Relaxed structures from a DFT study of one W atom on free-standing monolayer 1H-WS2 with one S vacancy in the upper face

They can include metastable forms and reference structures, such as a clean host or a free molecule. Learned potentials proposed many of the starting structures, and made any amorphous part.

A slab (S53W28), relaxed in r2SCAN+rVV10:
81
Lattice="14.2655 8.2362 0 -14.2655 8.2362 0 0 0 17" pbc="T T F"
S -0.017 0.012 6.75
S -1.604 2.797 6.846
S 1.574 2.843 6.808
S -11.04 8.213 6.809
S 1.6 13.717 6.843
S -4.761 2.76 6.905
S 4.75 2.764 6.904
S -9.478 5.481 6.881
S -6.335 5.508 6.914
S -3.183 5.526 6.904
S 3.175 5.518 6.911
S 6.334 5.507 6.928
S 9.493 5.503 6.915
S -0.012 5.559 6.88
S 4.761 8.249 6.926
S 7.928 8.25 6.925
S 11.077 8.242 6.869
S -7.923 8.261 6.914
S -4.764 8.266 6.927
S -1.599 8.276 6.914
S 1.585 8.267 6.911
S -6.35 11.001 6.928
S -3.179 11.009 6.922
S -0.01 11.001 6.901
S 3.176 10.987 6.902
S 6.35 10.984 6.916
S -1.61 13.74 6.866
W 1.571 0.933 8.27
W -1.542 0.934 8.38
W -0.022 3.701 8.405
W 3.146 3.669 8.449
W 11.1 6.429 8.448
W 1.583 11.916 8.448
W 3.171 14.636 8.405
W 0.018 14.698 8.378
W -6.337 3.676 8.477
W -3.172 3.682 8.451
W 6.325 3.674 8.486
W -7.928 6.421 8.467
W -4.758 6.429 8.481
W -1.594 6.439 8.465
W 1.578 6.431 8.465
W 4.749 6.421 8.489
W 7.924 6.422 8.489
W -9.54 9.16 8.452
W -6.353 9.172 8.491
W -3.177 9.183 8.488
W -0.005 9.179 8.474
W 3.17 9.171 8.479
W 6.347 9.164 8.489
W 9.53 9.169 8.47
W -4.762 11.92 8.488
W -1.58 11.935 8.466
W 4.759 11.907 8.466
S -1.551 2.726 9.98
S 1.492 2.686 9.956
S 4.716 2.747 10.026
S -4.739 2.763 10.031
S -9.528 5.511 10.009
S -6.346 5.51 10.039
S -3.165 5.502 10.031
S -0.01 5.502 10.008
S 3.145 5.488 10.031
S 9.526 5.521 10.039
S -11.224 8.218 9.961
S -7.963 8.251 10.033
S -4.762 8.258 10.05
S -1.587 8.262 10.04
S 1.579 8.257 10.037
S 4.752 8.254 10.05
S 7.948 8.257 10.047
S 11.186 8.257 10.003
S -3.16 11.024 10.045
S 0.003 11.019 10.027
S 3.162 11.013 10.029
S 6.341 11.002 10.042
S -1.54 13.822 10
S 1.563 13.795 9.979
S 6.333 5.504 10.053
S -6.352 11.002 10.053
W 0.227 0.151 10.25

A slab (S53W28), relaxed in r2SCAN+rVV10:
81
Lattice="14.2655 8.2362 0 -14.2655 8.2362 0 0 0 17" pbc="T T F"
S -1.414 3.372 6.666
S 10.638 7.774 6.666
S -4.581 2.644 6.966
S -0.173 0.099 7.104
S 1.645 2.766 7.099
S -9.512 5.491 7.119
S -6.306 5.483 7.1
S -3.151 5.668 7.077
S 7.78 8.129 7.077
S -11.111 8.256 7.095
S 6.363 10.954 7.1
S -1.574 13.664 7.099
S 1.56 13.729 7.095
W -2.331 1.345 7.186
S 6.301 5.434 7.18
S 3.19 5.502 7.19
S 0.094 5.63 7.17
S -7.921 8.228 7.154
S 4.73 8.218 7.182
S -4.753 8.266 7.182
S -1.556 8.297 7.18
S 1.61 8.271 7.198
S -6.359 10.941 7.198
S -9.498 10.966 7.176
S -3.171 10.957 7.19
S 0.019 10.978 7.176
S 3.178 10.981 7.154
S -4.83 13.575 7.169
W -3.001 3.784 8.501
W 9.487 8.942 8.501
W 1.523 0.948 8.627
W -6.252 3.609 8.599
W 0.046 3.7 8.629
W -3.182 14.581 8.629
W -0.06 14.678 8.627
W 3.182 3.652 8.73
W -11.136 6.428 8.657
W -7.911 6.379 8.68
W -4.739 6.404 8.696
W 7.888 6.358 8.713
W -1.563 6.461 8.713
W -9.529 9.126 8.709
W 6.349 9.137 8.696
W -1.572 11.89 8.73
W 1.597 11.924 8.709
W 4.785 11.896 8.68
W 1.633 6.449 8.766
W 4.76 6.392 8.76
W -6.356 9.123 8.751
W -3.156 9.153 8.76
W 0.023 9.176 8.762
W 3.186 9.178 8.751
W -4.77 11.833 8.766
W -7.936 11.863 8.762
W -1.258 0.726 9.176
S -4.583 2.645 10.016
S 1.54 2.707 10.229
S -6.306 5.398 10.208
S -9.526 5.499 10.223
S -3.141 5.467 10.236
S -11.207 8.237 10.222
S 7.96 8.221 10.236
S 6.437 10.997 10.208
S -1.575 13.784 10.229
S 1.528 13.822 10.222
S -1.512 2.823 10.261
S 0.026 5.489 10.258
S 3.183 5.469 10.326
S 6.343 5.466 10.321
S 11.064 8.133 10.26
S -7.954 8.176 10.281
S -4.756 8.2 10.299
S -1.563 8.245 10.321
S 1.615 8.272 10.334
S 4.786 8.254 10.299
S -9.529 10.933 10.302
S -6.357 10.937 10.334
S -3.145 10.98 10.325
S 0.032 11.021 10.302
S 3.207 11.035 10.281
S -4.742 13.704 10.258

A slab (S53W28, net moment 2 μB), relaxed in r2SCAN+rVV10:
81
Lattice="14.2655 8.2362 0 -14.2655 8.2362 0 0 0 17" pbc="T T F"
W -0.001 3.665 6.131
S -1.651 2.665 7.592
S 1.649 2.665 7.592
S -0.001 16.429 7.558
S -6.347 5.472 7.738
S -3.187 5.479 7.714
S -0.001 5.543 7.656
S 3.184 5.479 7.714
S 6.345 5.472 7.738
S -11.087 8.211 7.665
S -7.926 8.216 7.734
S -4.76 8.221 7.747
S -1.593 8.232 7.736
S 1.591 8.232 7.736
S 4.758 8.221 7.747
S 7.924 8.217 7.734
S 11.085 8.211 7.665
S -9.492 10.96 7.72
S -6.337 10.958 7.743
S -3.166 10.963 7.742
S -0.001 10.957 7.739
S 3.164 10.963 7.742
S 6.335 10.958 7.743
S 9.49 10.96 7.72
S -4.761 13.697 7.723
S -1.564 13.695 7.687
S 1.562 13.695 7.687
S 4.759 13.697 7.723
W -0.001 3.589 9.19
W -12.74 9.069 9.164
W 12.738 9.069 9.164
W -3.145 14.63 9.249
W 3.143 14.63 9.249
W -0.001 14.704 9.197
W -3.167 3.63 9.257
W 3.165 3.63 9.257
W -7.937 6.387 9.296
W -4.759 6.382 9.3
W -1.598 6.381 9.279
W 1.596 6.381 9.279
W 4.757 6.382 9.3
W 7.935 6.387 9.296
W -9.535 9.129 9.275
W -6.349 9.13 9.308
W -3.171 9.136 9.309
W -0.001 9.13 9.303
W 3.169 9.136 9.309
W 6.347 9.13 9.308
W 9.533 9.129 9.275
W -7.925 11.875 9.298
W -4.75 11.88 9.302
W -1.575 11.891 9.294
W 1.572 11.891 9.294
W 4.748 11.88 9.302
W 7.923 11.875 9.298
S -1.527 2.638 10.753
S 1.525 2.638 10.753
S -3.16 5.44 10.845
S -0.001 5.399 10.787
S 3.157 5.44 10.845
S -11.203 8.215 10.796
S 11.2 8.215 10.797
S -9.537 10.956 10.842
S 9.535 10.956 10.842
S -4.722 13.726 10.844
S 4.719 13.726 10.844
S -1.536 13.794 10.809
S 1.534 13.794 10.81
S -6.348 5.47 10.862
S 6.346 5.47 10.862
S -7.959 8.219 10.857
S -4.759 8.211 10.869
S -1.585 8.198 10.862
S 1.583 8.198 10.862
S 4.757 8.211 10.869
S 7.957 8.219 10.857
S -6.342 10.965 10.867
S -3.159 10.98 10.867
S -0.001 10.972 10.863
S 3.157 10.98 10.867
S 6.339 10.965 10.867

A slab (S53W28, net moment 4 μB), relaxed in r2SCAN+rVV10:
81
Lattice="14.2655 8.2362 0 -14.2655 8.2362 0 0 0 17" pbc="T T F"
W -0.001 1.933 6.004
S 1.621 2.728 7.75
S -0.001 16.455 7.65
S -1.623 2.728 7.75
S -0.001 5.501 7.822
S -11.093 8.247 7.785
S 11.091 8.247 7.785
S -4.758 13.721 7.845
S -1.563 13.709 7.801
S 1.561 13.709 7.801
S 4.755 13.722 7.845
S 4.769 2.752 7.856
S -6.346 5.493 7.869
S -3.187 5.492 7.856
S 3.185 5.492 7.856
S 6.344 5.493 7.869
S -7.929 8.241 7.861
S -4.761 8.237 7.873
S -1.591 8.235 7.862
S 1.588 8.235 7.861
S 4.759 8.237 7.873
S 7.927 8.241 7.861
S -6.338 10.979 7.868
S -3.168 10.976 7.86
S -0.001 10.97 7.855
S 3.166 10.976 7.86
S 6.336 10.979 7.868
S 9.494 10.988 7.856
W -0.001 3.623 9.333
W -12.75 9.108 9.285
W 12.747 9.108 9.285
W -0.001 14.709 9.315
W -3.18 3.652 9.416
W 3.177 3.652 9.416
W -7.94 6.41 9.421
W -4.759 6.405 9.433
W -1.588 6.391 9.409
W 1.586 6.391 9.409
W 4.757 6.405 9.433
W 7.938 6.41 9.421
W -0.001 9.146 9.423
W -9.537 9.154 9.404
W -6.348 9.152 9.434
W -3.17 9.152 9.431
W 3.167 9.152 9.431
W 6.346 9.152 9.434
W 9.535 9.154 9.404
W -7.921 11.896 9.43
W -4.746 11.901 9.422
W -1.575 11.905 9.409
W 1.573 11.905 9.409
W 4.744 11.901 9.422
W 7.919 11.896 9.43
W -3.136 14.656 9.365
W 3.134 14.656 9.365
S -1.533 2.659 10.894
S 1.531 2.659 10.894
S -0.001 5.43 10.94
S -11.212 8.24 10.913
S 11.21 8.24 10.913
S -1.534 13.806 10.924
S 1.532 13.806 10.924
S -6.354 5.494 10.991
S -3.162 5.473 10.984
S 3.16 5.473 10.984
S 6.352 5.494 10.991
S -7.96 8.239 10.983
S -4.758 8.237 10.996
S -1.582 8.219 10.983
S 1.58 8.219 10.983
S 4.756 8.237 10.996
S 7.958 8.239 10.983
S -9.523 10.973 10.983
S -6.333 10.988 10.993
S -3.156 10.998 10.986
S -0.001 10.99 10.979
S 3.154 10.998 10.986
S 6.331 10.988 10.993
S 9.521 10.973 10.983
S -4.711 13.75 10.962
S 4.709 13.75 10.962

A slab (S53W28, net moment 2 μB), relaxed in r2SCAN+rVV10:
81
Lattice="14.2655 8.2362 0 -14.2655 8.2362 0 0 0 17" pbc="T T F"
S 0.356 0.206 5.801
W 13.659 7.886 7.634
S 11.196 8.237 7.931
S -1.534 13.814 7.931
S 1.514 2.657 7.982
S 4.721 2.726 8.002
S -4.75 2.765 8.039
S -1.623 2.766 8.034
S -6.344 5.493 8.032
S -3.181 5.497 8.041
S -0.012 5.493 8.024
S 3.148 5.459 8.013
S 6.337 5.486 8.009
S 9.527 5.501 8.007
S -11.208 8.22 7.982
S -7.964 8.233 8.013
S -4.767 8.243 8.026
S -1.587 8.238 8.03
S 1.585 8.232 8.032
S 4.755 8.223 8.026
S 7.952 8.25 8.019
S -6.346 10.982 8.009
S -3.145 10.998 8.019
S 0.019 10.977 8.039
S 3.17 10.97 8.042
S 6.341 10.979 8.03
S 1.584 13.685 8.034
S 4.751 13.716 8.024
W 1.355 0.782 9.468
W -1.574 0.987 9.618
W -0.017 3.641 9.571
W 3.124 3.607 9.559
W -3.183 3.678 9.622
W 6.322 3.65 9.564
W -7.941 6.408 9.583
W -4.765 6.418 9.597
W -1.592 6.411 9.597
W 1.579 6.392 9.583
W 4.745 6.381 9.575
W 7.939 6.409 9.565
W 11.142 6.433 9.556
W -9.58 9.138 9.559
W -0.002 9.149 9.597
W 3.175 9.137 9.597
W 6.349 9.143 9.584
W -6.367 9.155 9.575
W -3.173 9.164 9.584
W 9.555 9.164 9.583
W -4.745 11.908 9.565
W -1.552 11.93 9.583
W 1.593 11.877 9.622
W 4.756 11.889 9.598
W 7.922 11.897 9.597
W 0.068 14.616 9.618
W 3.145 14.637 9.571
S 1.505 2.599 11.081
S 4.716 2.723 11.12
S 3.151 5.438 11.132
S -9.523 5.502 11.143
S 0.003 5.475 11.143
S 6.344 5.479 11.127
S 9.54 5.508 11.116
S -11.262 8.24 11.081
S -7.98 8.247 11.132
S 4.765 8.207 11.146
S 7.957 8.238 11.133
S 11.156 8.232 11.147
S -4.776 8.26 11.146
S -6.349 10.992 11.127
S -3.153 11.009 11.133
S -1.559 13.782 11.147
S -1.549 2.787 11.199
S -6.356 5.5 11.154
S -3.18 5.516 11.171
S -1.596 8.243 11.156
S 1.585 8.219 11.154
S -0.015 10.981 11.166
S 3.186 10.961 11.171
S 6.341 10.969 11.156
S 9.502 10.969 11.166
S 1.639 13.738 11.199

A slab (S53W28, net moment 2 μB), relaxed in r2SCAN+rVV10:
81
Lattice="14.2655 8.2362 0 -14.2655 8.2362 0 0 0 17" pbc="T T F"
S -0.016 0.109 6.804
S -1.618 2.969 6.762
S 1.586 2.969 6.762
S 9.23 5.336 6.928
S -0.016 5.673 6.892
S -1.882 13.637 6.92
S 1.851 13.636 6.919
S 5.003 13.572 6.927
S -6.27 5.44 7.013
S 6.238 5.44 7.013
S -3.192 5.564 6.954
S 3.16 5.564 6.954
S -11.138 8.142 7.008
S 11.106 8.142 7.008
S -7.975 8.179 7.025
S -4.817 8.235 7.007
S 4.785 8.235 7.007
S 7.943 8.179 7.025
S -1.622 8.33 6.968
S 1.59 8.33 6.968
S -9.567 10.921 6.99
S -6.467 10.893 7.02
S 6.436 10.893 7.02
S 9.535 10.921 6.99
S -3.286 10.961 7.013
S 3.254 10.961 7.013
S -0.016 11.079 7.001
W -1.481 1.284 8.358
W 1.449 1.284 8.359
W -0.016 3.826 8.411
W -3.144 3.714 8.495
W 3.112 3.713 8.495
W -1.597 6.487 8.504
W 1.566 6.487 8.504
W -0.016 9.222 8.533
W -1.239 15.234 8.495
W 1.207 15.233 8.494
W 6.233 3.604 8.582
W -7.845 6.332 8.589
W 7.813 6.332 8.59
W -4.738 6.412 8.566
W 4.706 6.412 8.566
W -9.592 9.093 8.554
W -6.417 9.091 8.595
W 6.385 9.091 8.595
W 9.56 9.093 8.554
W -3.233 9.153 8.562
W 3.202 9.153 8.562
W -4.924 11.823 8.589
W 4.892 11.824 8.589
W 8.001 11.84 8.581
W -1.682 11.881 8.558
W 1.651 11.881 8.558
W -3.571 14.366 8.557
W 3.539 14.366 8.557
S -0.016 5.585 10.048
S -11.415 8.182 9.98
S 11.382 8.183 9.98
S -4.65 2.695 10.107
S 4.618 2.694 10.107
S -1.508 2.878 10.057
S 1.477 2.878 10.057
S -3.131 5.518 10.091
S 3.1 5.518 10.091
S -8.015 8.183 10.146
S -4.788 8.22 10.147
S 4.756 8.22 10.147
S 7.984 8.183 10.146
S -1.595 8.284 10.095
S 1.564 8.285 10.095
S -3.257 10.951 10.127
S -0.016 11.037 10.095
S 3.226 10.951 10.126
S -6.249 5.441 10.151
S 6.217 5.441 10.151
S 9.267 5.353 10.238
S -6.476 10.899 10.164
S 6.444 10.9 10.164
S -1.792 13.646 10.153
S 1.761 13.646 10.152
S 4.967 13.589 10.238

A slab (S53W28, net moment 2 μB), relaxed in r2SCAN+rVV10:
81
Lattice="14.2655 8.2362 0 -14.2655 8.2362 0 0 0 17" pbc="T T F"
S 10.528 8.675 6.257
S -1.605 13.736 7.287
S 0.076 16.42 7.268
S -4.744 2.902 7.407
S 7.835 8.197 7.398
S -11.049 8.271 7.423
S 1.603 13.71 7.417
S 1.651 2.844 7.467
S -9.502 5.51 7.475
S -6.331 5.53 7.492
S -3.126 5.523 7.504
S 3.193 5.523 7.512
S 6.328 5.468 7.501
S 0.042 5.574 7.502
S -7.908 8.236 7.503
S -4.742 8.235 7.527
S -1.572 8.249 7.523
S 1.607 8.27 7.511
S 4.742 8.25 7.489
S -6.357 10.931 7.523
S -3.183 10.947 7.529
S -9.484 10.994 7.51
S -0.004 10.978 7.494
S 3.171 11 7.485
S 6.335 11.006 7.467
S -4.801 13.585 7.482
S -1.454 2.76 7.554
W 12 7.885 7.67
W 9.492 9.205 8.783
W -0.019 14.649 8.885
W 1.594 0.992 8.952
W -6.327 3.683 9.022
W -3.139 3.679 9.032
W -11.121 6.444 8.997
W 7.941 6.39 9.016
W 6.349 9.158 9.018
W 1.579 11.928 9.035
W 4.755 11.92 9.04
W 3.209 3.69 9.073
W 0.075 3.792 9.089
W -7.927 6.413 9.059
W -4.735 6.408 9.073
W -1.549 6.43 9.089
W 4.767 6.43 9.066
W 1.621 6.456 9.085
W -6.345 9.124 9.096
W -3.157 9.141 9.095
W -9.498 9.157 9.052
W 0.019 9.168 9.075
W 3.188 9.189 9.067
W -4.796 11.819 9.105
W -7.917 11.885 9.085
W -1.577 11.907 9.054
W -3.2 14.274 9.094
W -0.964 1.164 9.233
S 11.312 8.222 9.962
S 8.042 8.279 10.489
S 9.546 10.911 10.503
S 1.526 13.835 10.538
S 1.599 2.737 10.618
S -9.549 5.519 10.591
S -6.336 5.477 10.618
S -3.153 5.477 10.628
S 3.204 5.517 10.646
S 6.362 5.52 10.611
S -7.95 8.215 10.643
S -11.177 8.267 10.563
S 1.62 8.286 10.645
S 4.794 8.271 10.619
S -9.5 10.974 10.641
S 0.006 11.012 10.618
S 3.169 11.036 10.616
S 6.36 10.989 10.586
S -1.482 13.765 10.633
S -1.512 2.858 10.743
S 9.422 5.44 10.693
S 0.05 5.575 10.673
S -4.744 8.214 10.656
S -1.558 8.252 10.654
S -6.371 10.935 10.676
S -3.141 10.977 10.65

A slab (S53W28), relaxed in r2SCAN+rVV10:
81
Lattice="14.2655 8.2362 0 -14.2655 8.2362 0 0 0 17" pbc="T T F"
S -1.624 2.786 6.845
S 1.554 2.83 6.809
S -11.058 8.201 6.809
S 14.228 8.237 6.751
S 1.58 13.707 6.845
S 4.73 2.753 6.904
S -6.354 5.498 6.912
S -3.202 5.515 6.903
S -0.031 5.547 6.881
S 3.154 5.505 6.912
S 6.314 5.496 6.928
S 9.474 5.492 6.915
S -7.941 8.249 6.913
S 4.74 8.237 6.926
S 7.907 8.238 6.923
S 11.057 8.231 6.868
S -4.782 8.256 6.926
S -1.618 8.266 6.914
S 1.565 8.255 6.912
S -6.369 10.99 6.928
S -3.197 10.999 6.923
S -0.03 10.991 6.903
S 3.156 10.976 6.903
S 6.33 10.972 6.915
S 9.484 10.985 6.903
S -1.628 13.73 6.868
S 4.768 13.706 6.881
W 1.552 0.919 8.271
W -1.565 0.924 8.379
W -3.193 3.671 8.449
W -0.043 3.689 8.405
W 3.125 3.656 8.45
W 11.08 6.42 8.448
W -9.557 9.149 8.45
W 1.563 11.906 8.449
W 3.153 14.625 8.405
W -0.002 14.689 8.38
W 6.306 3.663 8.486
W -7.947 6.41 8.466
W -4.778 6.418 8.48
W -1.614 6.427 8.465
W 1.558 6.419 8.466
W 4.729 6.409 8.49
W 7.904 6.411 8.488
W -6.371 9.161 8.49
W -3.196 9.173 8.488
W -0.024 9.168 8.475
W 3.15 9.16 8.48
W 6.327 9.153 8.488
W 9.509 9.158 8.467
W -4.781 11.91 8.488
W -1.599 11.925 8.467
W 4.74 11.895 8.465
W 7.908 11.901 8.475
S -1.574 2.715 9.979
S 1.47 2.672 9.958
S 4.697 2.735 10.025
S -4.76 2.752 10.029
S -6.365 5.498 10.038
S -3.186 5.491 10.03
S -0.03 5.49 10.009
S 3.125 5.475 10.032
S 9.506 5.511 10.039
S -11.238 8.207 9.958
S -7.981 8.239 10.032
S -4.781 8.247 10.049
S 1.559 8.245 10.038
S 4.732 8.242 10.05
S 7.928 8.246 10.046
S 11.164 8.248 10.002
S -1.606 8.25 10.041
S -3.18 11.013 10.046
S -0.017 11.008 10.029
S 3.142 11.002 10.03
S 6.322 10.99 10.041
S 4.719 13.735 10.009
S -1.559 13.814 10.001
S 1.545 13.786 9.979
S 6.313 5.493 10.053
S -6.372 10.991 10.053
W 0.203 0.143 10.249

A slab (S53W28, net moment 2 μB), relaxed in r2SCAN+rVV10:
81
Lattice="14.2655 8.2362 0 -14.2655 8.2362 0 0 0 17" pbc="T T F"
S -1.423 3.377 6.667
S 10.629 7.779 6.665
S -4.59 2.649 6.967
S 1.636 2.771 7.099
S -9.521 5.496 7.12
S -6.314 5.488 7.101
S -3.159 5.673 7.077
S 7.772 8.134 7.077
S -11.119 8.26 7.096
S 14.085 8.339 7.105
S 6.355 10.959 7.102
S -1.582 13.669 7.1
S 1.552 13.733 7.096
W -2.339 1.35 7.184
S 6.293 5.439 7.181
S 3.182 5.507 7.19
S 0.085 5.635 7.17
S -7.93 8.233 7.155
S 4.722 8.223 7.183
S -4.761 8.271 7.183
S -1.565 8.302 7.181
S 1.601 8.276 7.199
S -6.367 10.946 7.199
S -9.506 10.971 7.177
S -3.179 10.962 7.191
S 0.011 10.982 7.178
S 3.17 10.986 7.155
S -4.838 13.58 7.17
W -3.009 3.789 8.502
W 9.479 8.947 8.502
W 1.515 0.953 8.627
W -6.26 3.614 8.601
W 0.038 3.704 8.629
W -3.19 14.587 8.63
W -0.067 14.682 8.628
W 3.173 3.657 8.73
W -11.144 6.433 8.658
W -7.919 6.384 8.681
W -4.747 6.409 8.697
W 7.88 6.363 8.714
W -1.572 6.465 8.714
W -9.537 9.131 8.71
W 6.341 9.142 8.697
W -1.581 11.895 8.731
W 1.589 11.929 8.71
W 4.776 11.901 8.681
W 4.752 6.396 8.76
W 1.624 6.454 8.766
W -6.364 9.128 8.752
W -3.164 9.157 8.761
W 0.015 9.181 8.763
W 3.178 9.182 8.752
W -4.778 11.838 8.766
W -7.944 11.868 8.762
W -1.268 0.731 9.175
S -4.591 2.65 10.017
S 1.532 2.712 10.23
S -6.315 5.403 10.209
S -9.534 5.504 10.224
S -3.149 5.471 10.236
S -11.216 8.242 10.223
S 7.952 8.226 10.236
S 6.429 11.002 10.209
S -1.583 13.789 10.23
S 1.52 13.826 10.224
S -1.52 2.828 10.261
S 0.017 5.494 10.259
S 3.175 5.473 10.326
S 6.335 5.471 10.322
S 11.056 8.138 10.261
S -7.963 8.181 10.281
S -4.764 8.204 10.3
S -1.571 8.25 10.322
S 1.606 8.276 10.335
S 4.778 8.258 10.3
S -9.538 10.938 10.303
S -6.365 10.942 10.335
S -3.154 10.985 10.326
S 0.024 11.025 10.304
S 3.199 11.04 10.282
S -4.75 13.709 10.259

A slab (S53W28, net moment 2 μB), relaxed in r2SCAN+rVV10:
81
Lattice="14.2655 8.2362 0 -14.2655 8.2362 0 0 0 17" pbc="T T F"
S 0.362 16.259 6.619
S -1.601 3.097 6.888
S 10.779 8.068 6.888
S 1.605 2.745 7.122
S -11.002 8.232 7.072
S 9.465 11.004 7.146
S 1.632 13.642 7.072
S -1.578 13.704 7.122
S 4.787 13.705 7.148
S 4.761 2.751 7.185
S -6.342 5.508 7.183
S 0.017 5.542 7.181
S 3.164 5.49 7.199
S 6.316 5.48 7.203
S -3.201 5.558 7.18
S -7.904 8.242 7.186
S 1.578 8.243 7.21
S 4.727 8.22 7.211
S 7.848 8.223 7.18
S -4.759 8.262 7.211
S -1.591 8.257 7.203
S -6.353 10.978 7.21
S -3.176 10.981 7.199
S -0.005 10.968 7.186
S 3.172 10.954 7.186
S 6.321 10.969 7.183
S -4.794 13.681 7.181
W 12.756 9.103 7.357
W -12.692 9.051 8.552
W 0.077 14.696 8.552
W 3.154 3.637 8.734
W -3.197 3.679 8.685
W -0.028 3.654 8.68
W -7.932 6.408 8.74
W -1.588 6.419 8.75
W 7.909 6.396 8.75
W 11.084 6.427 8.68
W -9.515 9.144 8.726
W 9.477 9.159 8.685
W -1.576 11.916 8.734
W 1.586 11.899 8.726
W 4.747 11.895 8.74
W 7.91 11.901 8.731
W 3.163 14.642 8.651
W 6.325 3.655 8.769
W -4.768 6.427 8.76
W 1.584 6.408 8.765
W 4.738 6.392 8.776
W 6.312 9.146 8.76
W -6.348 9.155 8.775
W -3.171 9.167 8.776
W -0.007 9.161 8.769
W 3.159 9.15 8.775
W -4.761 11.891 8.765
W 13.069 8.923 9.552
S 1.516 2.611 10.2
S -11.195 8.219 10.21
S -1.507 13.848 10.2
S 1.547 13.816 10.21
S -6.356 5.487 10.31
S -3.183 5.478 10.29
S -0.001 5.456 10.287
S 3.146 5.451 10.327
S 6.336 5.486 10.332
S -7.956 8.228 10.316
S -4.76 8.246 10.338
S -1.587 8.236 10.332
S 1.573 8.236 10.337
S 4.741 8.229 10.338
S 7.926 8.247 10.291
S -9.544 10.96 10.312
S -6.35 10.986 10.337
S -3.151 11.016 10.327
S -0.001 11.015 10.312
S 3.159 11.006 10.316
S 6.332 10.991 10.31
S 9.517 10.974 10.251
S -4.729 13.739 10.287
S 4.714 13.746 10.275
S -1.586 2.856 10.381
S 10.996 8.176 10.381

A slab (S53W28, net moment 4 μB), relaxed in r2SCAN+rVV10:
81
Lattice="14.2655 8.2362 0 -14.2655 8.2362 0 0 0 17" pbc="T T F"
S 13.896 8.437 5.801
W 0.592 16.116 7.633
S -11.214 8.232 7.931
S 1.517 13.81 7.932
S -1.534 2.652 7.982
S 1.605 2.764 8.035
S 4.731 2.761 8.041
S -6.356 5.482 8.011
S -3.167 5.455 8.014
S -0.006 5.49 8.025
S 3.162 5.494 8.044
S 6.325 5.489 8.034
S -7.971 8.246 8.022
S -4.774 8.219 8.029
S -1.604 8.228 8.034
S 1.569 8.234 8.032
S 4.748 8.239 8.028
S 7.945 8.23 8.014
S 11.189 8.216 7.982
S -6.36 10.975 8.033
S -3.189 10.965 8.044
S -0.038 10.972 8.041
S 3.127 10.994 8.022
S 6.327 10.978 8.011
S 9.525 10.958 8.003
S -4.77 13.711 8.025
S -1.603 13.679 8.034
S 4.719 13.733 8.01
W 12.893 9.014 9.469
W 1.557 0.983 9.617
W -3.142 3.602 9.56
W -0.002 3.637 9.571
W 3.165 3.674 9.624
W 6.325 3.656 9.599
W -7.958 6.405 9.568
W -4.764 6.377 9.578
W -1.598 6.388 9.584
W 1.573 6.407 9.6
W 4.747 6.414 9.599
W 7.922 6.404 9.584
W -6.368 9.138 9.586
W -3.194 9.133 9.599
W -0.017 9.144 9.599
W 9.562 9.135 9.56
W -9.574 9.16 9.585
W 3.155 9.16 9.586
W 6.349 9.152 9.578
W -4.775 11.885 9.6
W -1.612 11.873 9.624
W 1.533 11.925 9.585
W 4.727 11.904 9.568
W 7.925 11.882 9.566
W -3.164 14.634 9.571
W -0.085 14.611 9.617
W 3.104 14.666 9.558
S -1.523 2.595 11.082
S -3.17 5.434 11.133
S -6.363 5.474 11.129
S -0.022 5.47 11.145
S 9.505 5.499 11.145
S -11.175 8.228 11.149
S -7.976 8.234 11.135
S -4.784 8.203 11.149
S 7.962 8.243 11.133
S 11.245 8.236 11.082
S 4.757 8.256 11.148
S 3.134 11.005 11.135
S 6.33 10.988 11.129
S 9.531 10.955 11.121
S 4.707 13.74 11.118
S 1.539 13.778 11.149
S 1.529 2.782 11.199
S 3.161 5.512 11.173
S 6.337 5.496 11.157
S -1.604 8.214 11.157
S 1.577 8.24 11.159
S -9.521 10.965 11.168
S -6.36 10.965 11.159
S -3.205 10.957 11.173
S -0.004 10.977 11.168
S -1.657 13.735 11.199

A slab (S53W28, net moment 4 μB), relaxed in r2SCAN+rVV10:
81
Lattice="14.2655 8.2362 0 -14.2655 8.2362 0 0 0 17" pbc="T T F"
S -11.066 8.217 6.844
S 11.055 8.217 6.845
S 14.259 8.235 6.751
S -1.66 13.679 6.81
S 1.649 13.678 6.808
S -1.586 2.749 6.867
S 1.574 2.748 6.868
S -6.323 5.472 6.914
S -3.166 5.473 6.923
S -0.006 5.488 6.916
S 3.155 5.471 6.924
S 6.313 5.471 6.915
S -7.913 8.219 6.903
S -4.749 8.217 6.927
S -1.589 8.223 6.929
S 1.577 8.222 6.928
S 4.739 8.215 6.926
S 7.903 8.218 6.903
S -9.519 10.97 6.904
S -6.352 10.957 6.914
S -3.176 10.956 6.914
S -0.006 10.966 6.904
S 3.166 10.954 6.911
S 6.343 10.956 6.911
S 9.508 10.97 6.903
S -4.805 13.693 6.882
S 4.795 13.692 6.879
W -0.004 14.635 8.271
W -0.007 3.634 8.449
W -11.074 6.395 8.404
W 11.064 6.397 8.406
W -12.708 9.095 8.379
W -9.515 9.132 8.45
W 9.504 9.133 8.45
W 12.696 9.097 8.38
W 1.579 11.904 8.449
W -3.164 3.626 8.467
W 3.152 3.624 8.468
W -7.917 6.387 8.465
W -4.749 6.384 8.488
W -1.586 6.389 8.489
W 1.575 6.388 8.489
W 4.738 6.383 8.489
W 7.907 6.387 8.466
W -6.343 9.131 8.481
W -3.171 9.14 8.491
W -0.005 9.146 8.486
W 3.161 9.139 8.489
W 6.333 9.131 8.48
W -7.938 11.876 8.476
W -4.766 11.881 8.467
W -1.588 11.906 8.451
W 4.756 11.88 8.464
W 7.927 11.876 8.475
S -1.549 2.648 10.001
S 1.535 2.645 10.002
S 3.151 5.45 10.046
S -6.343 5.469 10.041
S -3.163 5.451 10.046
S -0.006 5.451 10.039
S 6.332 5.469 10.042
S -11.152 8.206 9.979
S -7.943 8.216 10.03
S 4.747 8.22 10.049
S 7.932 8.217 10.03
S 11.141 8.21 9.98
S -9.528 10.948 10.03
S 9.516 10.95 10.029
S -6.346 10.966 10.039
S -3.164 10.996 10.033
S -0.004 11.004 10.026
S 3.154 10.995 10.031
S 6.336 10.966 10.037
S -4.755 13.721 10.01
S 4.744 13.72 10.007
S -1.563 13.834 9.96
S 1.555 13.829 9.956
S -4.758 8.22 10.05
S -1.586 8.226 10.053
S 1.576 8.225 10.052
W -0.005 16.192 10.249
